Relaxed point defects in AlGeTe (R-3m)

Each is one defect in a periodic cell, named by the atoms that it adds and removes. Nearby atoms may have rearranged, and its site needn't be the most stable one. Unless it was free, the lattice is the bulk crystal's, which may come from another functional.

One Ge vacancy (Al16Ge15Te16, charge +2), relaxed in r2SCAN+rVV10:
47
Lattice="2.029 -10.5431 0 -10.1451 -3.5144 0 0 -4.6858 -11.8432" pbc="T T T"
Te -4.135 -16.4 -10.154
Te -2.098 -12.851 -10.073
Te -6.195 -12.805 -10.106
Te -4.174 -9.324 -10.082
Te -0.064 -9.299 -10.138
Te -8.22 -16.447 -9.923
Te -2.043 -5.756 -9.914
Te -8.448 -9.182 -9.438
Al -6.141 -15.181 -8.914
Al -2.166 -15.217 -8.857
Al -4.135 -11.681 -8.86
Al -0.085 -11.604 -8.86
Al -2.104 -8.172 -8.875
Al -8.219 -11.717 -8.759
Al -6.137 -8.114 -8.753
Al -0.45 -4.429 -8.181
Ge -6.08 -15.177 -6.453
Ge -4.072 -11.72 -6.404
Ge 0.027 -11.727 -6.413
Ge -2.067 -8.238 -6.416
Ge -4.028 -4.716 -6.407
Ge -8.044 -11.815 -6.319
Ge -5.965 -8.203 -6.313
Ge -1.75 -3.67 -5.966
Ge -8.106 -14.158 -5.467
Ge -3.993 -14.063 -5.513
Ge -6.063 -10.553 -5.454
Ge -2.009 -10.608 -5.521
Ge 0.002 -7.499 -5.39
Ge -3.967 -6.991 -5.442
Ge -7.71 -6.774 -5.394
Al -1.835 -3.616 -3.424
Al -1.999 -10.547 -3.074
Al -6.071 -3.537 -3.061
Al -8.059 -14.084 -3.017
Al -6.033 -10.575 -3.003
Al -4.016 -7.056 -2.99
Al -8.094 -7.018 -2.96
Al 0.017 -7.03 -2.963
Te -3.879 -2.442 -2.087
Te -1.994 -5.785 -1.85
Te -6.044 -12.915 -1.751
Te -8.078 -9.382 -1.795
Te -4.005 -9.402 -1.757
Te 0.029 -9.401 -1.801
Te -6.053 -5.851 -1.759
Te -0.036 -2.393 -1.845

One Te vacancy (Al16Ge16Te15, charge +1, atomic moments summing to 0.5 μB), relaxed in r2SCAN+rVV10:
47
Lattice="2.029 -10.5431 0 -10.1451 -3.5144 0 0 -4.6858 -11.8432" pbc="T T T"
Te -4.063 -16.403 -10.074
Te -8.212 -16.291 -9.988
Te -6.23 -12.859 -9.983
Te -1.98 -12.812 -9.996
Te -8.169 -9.459 -10.012
Te -3.893 -9.398 -10.019
Te -1.934 -5.992 -10.011
Al -1.97 -15.268 -8.838
Al -6.095 -15.222 -8.796
Al -4.099 -11.725 -8.79
Al -1.677 -8.401 -8.761
Al -6.028 -8.245 -8.848
Al -0.013 -4.643 -8.798
Al -8.439 -11.852 -8.749
Al -0.037 -11.403 -8.736
Ge -6.084 -8.212 -6.385
Ge -4.053 -4.685 -6.379
Ge -6.076 -15.231 -6.336
Ge -8.146 -11.728 -6.281
Ge -4.055 -11.729 -6.33
Ge -0.001 -11.671 -6.265
Ge -1.983 -8.225 -6.302
Ge 0.014 -4.675 -6.336
Ge -6.1 -10.543 -5.564
Ge -4.056 -7.031 -5.601
Ge -2.038 -3.502 -5.572
Ge -8.102 -14.055 -5.473
Ge -4.055 -14.062 -5.526
Ge -2.059 -10.539 -5.471
Ge -8.105 -7.024 -5.539
Ge -0.009 -6.998 -5.486
Al -6.115 -10.543 -3.084
Al -8.099 -7.029 -3.082
Al -4.059 -7.028 -3.118
Al -6.079 -3.51 -3.066
Al -2.04 -3.488 -3.099
Al -8.113 -14.049 -3.017
Al -2.051 -10.539 -3.014
Al -0.001 -7.01 -3.029
Te -6.079 -12.869 -1.804
Te -8.12 -9.351 -1.8
Te -0.015 -9.355 -1.795
Te -4.1 -9.347 -1.826
Te -6.077 -5.854 -1.832
Te -2.055 -5.834 -1.847
Te 0.001 -2.358 -1.835
Te -4.058 -2.342 -1.796

One interstitial Te atom (Al16Ge16Te17, charge +4), loosely relaxed in r2SCAN+rVV10:
49
Lattice="2.029 -10.5431 0 -10.1451 -3.5144 0 0 -4.6858 -11.8432" pbc="T T T"
Te -4.065 -16.469 -10.07
Te -4.012 -9.448 -10.093
Te -8.117 -16.472 -9.977
Te -6.063 -12.912 -10.023
Te -2.041 -12.947 -9.967
Te -2.016 -5.928 -10.018
Te -8.089 -9.45 -9.948
Te 0.027 -9.489 -9.233
Al -6.065 -15.258 -8.809
Al -2.071 -15.315 -8.8
Al -6.029 -8.247 -8.821
Al 0.01 -4.767 -8.766
Al -4.062 -11.73 -8.728
Al -2.237 -8.158 -8.66
Al -0.005 -12.058 -8.604
Al -7.889 -11.685 -8.576
Ge -6.048 -15.223 -6.342
Ge -6.03 -8.245 -6.339
Ge -4.14 -4.734 -6.329
Ge -0.012 -4.712 -6.287
Ge -4.086 -11.733 -6.246
Ge -2.118 -8.205 -6.208
Ge -8.068 -11.698 -6.128
Ge -0.056 -11.69 -6.147
Ge -8.092 -7.043 -5.724
Ge -0.042 -7.052 -5.563
Ge -2.096 -3.565 -5.641
Ge -8.103 -14.106 -5.543
Ge -4.081 -14.058 -5.442
Ge -6.083 -10.503 -5.386
Ge -2.113 -10.528 -5.408
Ge -4.129 -7.012 -5.415
Al -7.994 -6.949 -3.28
Al -2.203 -3.542 -3.166
Al -8.105 -13.778 -3.079
Al -0.18 -7.057 -3.101
Al -4.149 -7.03 -2.956
Al -6.112 -3.52 -2.975
Al -5.898 -10.538 -2.901
Al -2.046 -10.526 -2.946
Te -0.049 -2.264 -2.309
Te -8.199 -9.318 -2.078
Te -2.105 -5.807 -1.831
Te -4.068 -2.344 -1.751
Te -6.09 -12.855 -1.679
Te -0.011 -9.311 -1.744
Te -6.185 -5.859 -1.717
Te -4.008 -9.311 -1.606
Te 0.59 -4.099 -0.067

Al in place of one Te atom (Al17Ge16Te15, charge -1), relaxed in r2SCAN+rVV10:
48
Lattice="2.029 -10.5431 0 -10.1451 -3.5144 0 0 -4.6858 -11.8432" pbc="T T T"
Te -8.086 -16.455 -10.061
Te -6.022 -12.888 -10.063
Te -2.036 -12.915 -10.084
Te -4.126 -9.366 -10.072
Te -8.089 -9.345 -10.086
Te -2.069 -5.806 -10.083
Te -4.058 -16.404 -9.992
Al 0.015 -9.384 -9.453
Al -8.066 -11.692 -8.855
Al -2.063 -8.179 -8.891
Al -6.114 -15.215 -8.8
Al -2.03 -15.203 -8.789
Al 0.009 -11.77 -8.838
Al -4.023 -11.698 -8.816
Al -6.11 -8.21 -8.779
Al 0.003 -4.727 -8.825
Ge 0.01 -11.775 -6.353
Ge -8.068 -11.692 -6.37
Ge -2.044 -8.193 -6.391
Ge 0.003 -4.715 -6.358
Ge -6.095 -15.226 -6.343
Ge -4.045 -11.704 -6.347
Ge -6.076 -8.208 -6.319
Ge -4.045 -4.69 -6.328
Ge -8.136 -14.038 -5.548
Ge -4.064 -14.048 -5.533
Ge -6.075 -10.537 -5.469
Ge -2.013 -10.533 -5.548
Ge -0.001 -7.05 -5.545
Ge -8.131 -7.029 -5.531
Ge -4.059 -7.023 -5.491
Ge -2.018 -3.546 -5.474
Al -8.134 -14.043 -3.098
Al -2.024 -10.534 -3.095
Al -8.135 -7.024 -3.077
Al -0.011 -7.036 -3.088
Al -6.099 -3.507 -3.08
Al -6.077 -10.527 -3.02
Al -4.065 -7.026 -3.033
Al -2.033 -3.548 -3.03
Te -6.102 -12.889 -1.806
Te -8.147 -9.353 -1.791
Te -4.042 -9.369 -1.77
Te -0.005 -9.365 -1.806
Te -6.115 -5.844 -1.806
Te -4.073 -2.334 -1.818
Te -0.01 -2.326 -1.807
Te -2.023 -5.88 -1.75

Te in place of one Al atom (Al15Ge16Te17, charge -4, atomic moments summing to 0.3 μB), loosely relaxed in r2SCAN+rVV10:
48
Lattice="2.029 -10.5431 0 -10.1451 -3.5144 0 0 -4.6858 -11.8432" pbc="T T T"
Te -7.88 -9.503 -10.966
Te -8.204 -16.281 -10.275
Te -2.233 -5.908 -10.279
Te -2.086 -12.87 -9.965
Te -4.212 -16.506 -9.923
Te -6.162 -12.875 -9.918
Te -4.129 -9.339 -9.877
Te 0.031 -9.244 -9.936
Al -6.283 -15.281 -8.854
Al -2.052 -15.335 -8.897
Al 0.07 -11.69 -8.88
Al -2.054 -8.061 -8.853
Al -4.15 -11.69 -8.759
Al -8.153 -11.15 -8.834
Al -6.615 -8.465 -8.839
Te -9.401 -8.669 -8.254
Ge -6.153 -15.302 -6.362
Ge 0.044 -11.755 -6.389
Ge -8.112 -11.735 -6.391
Ge -6.105 -8.24 -6.406
Ge -1.966 -8.19 -6.374
Ge -4.047 -4.747 -6.423
Ge -4.076 -11.745 -6.307
Ge 0.071 -4.77 -5.793
Ge -4.088 -14.128 -5.579
Ge -2.006 -10.556 -5.565
Ge -4.051 -7.083 -5.573
Ge -8.131 -14.062 -5.471
Ge -6.125 -10.55 -5.501
Ge -2.077 -3.536 -5.505
Ge 0.038 -7.185 -5.276
Ge -8.01 -7.009 -5.316
Al -6.115 -10.564 -3.068
Al -1.992 -10.577 -3.099
Al -3.981 -7.066 -3.136
Al -6.086 -3.606 -3.124
Al -2.053 -3.566 -3.052
Al -8.116 -14.136 -3.021
Al 0.029 -7.129 -2.854
Al -8.033 -7.031 -2.903
Te -6.068 -12.923 -1.837
Te -4.029 -9.406 -1.838
Te -5.922 -5.893 -1.758
Te -4.111 -2.376 -1.82
Te -0.004 -9.5 -1.661
Te -8.066 -9.388 -1.672
Te -2.031 -5.877 -1.707
Te -0.037 -2.432 -1.734
